Relaxed crystal structures

BaBi2F8 (C2/m), relaxed in HSE06:
{"group": "C2/m", "cell": {"a": 7.217, "b": 10.83, "c": 4.398, "beta": 100.54}, "sites": [["Ba", "2a", 0, 0, 0], ["Bi", "4h", 0, 0.3231, 0.5], ["F", "4g", 0, 0.2519, 0], ["F", "4i", 0.3818, 0, 0.2142], ["F", "8j", 0.1856, 0.1384, 0.5648]]}

BaY2F8 (C2/m), relaxed in HSE06:
{"group": "C2/m", "cell": {"a": 6.997, "b": 10.527, "c": 4.282, "beta": 99.57}, "sites": [["Ba", "2a", 0, 0, 0], ["Y", "4h", 0, 0.3239, 0.5], ["F", "4g", 0, 0.2593, 0], ["F", "4i", 0.3913, 0, 0.226], ["F", "8j", 0.1873, 0.1408, 0.5621]]}

BaLu2F8 (C2/m), relaxed in HSE06:
{"group": "C2/m", "cell": {"a": 6.916, "b": 10.429, "c": 4.241, "beta": 99.15}, "sites": [["Ba", "2a", 0, 0, 0], ["Lu", "4h", 0, 0.3243, 0.5], ["F", "4g", 0, 0.2621, 0], ["F", "4i", 0.3941, 0, 0.2286], ["F", "8j", 0.1874, 0.1415, 0.5608]]}

BaSiF6 (R-3m), relaxed in HSE06:
{"group": "R-3m", "cell": {"a": 7.257, "c": 7.015}, "sites": [["Ba", "3a", 0, 0, 0], ["Si", "3b", 0, 0, 0.5], ["F", "18h", 0.1088, -0.1088, 0.6422]]}

BaHfF6 (R-3), relaxed in HSE06:
{"group": "R-3", "cell": {"a": 7.531, "c": 7.585}, "sites": [["Ba", "3a", 0, 0, 0], ["Hf", "3b", 0, 0, 0.5], ["F", "18f", 0.1544, -0.0831, 0.6635]]}

BaLa2F8 (C2/m), relaxed in HSE06:
{"group": "C2/m", "cell": {"a": 7.37, "b": 11.045, "c": 4.464, "beta": 101.52}, "sites": [["Ba", "2a", 0, 0, 0], ["La", "4h", 0, 0.3227, 0.5], ["F", "4g", 0, 0.2458, 0], ["F", "4i", 0.3774, 0, 0.2108], ["F", "8j", 0.1866, 0.1372, 0.5649]]}
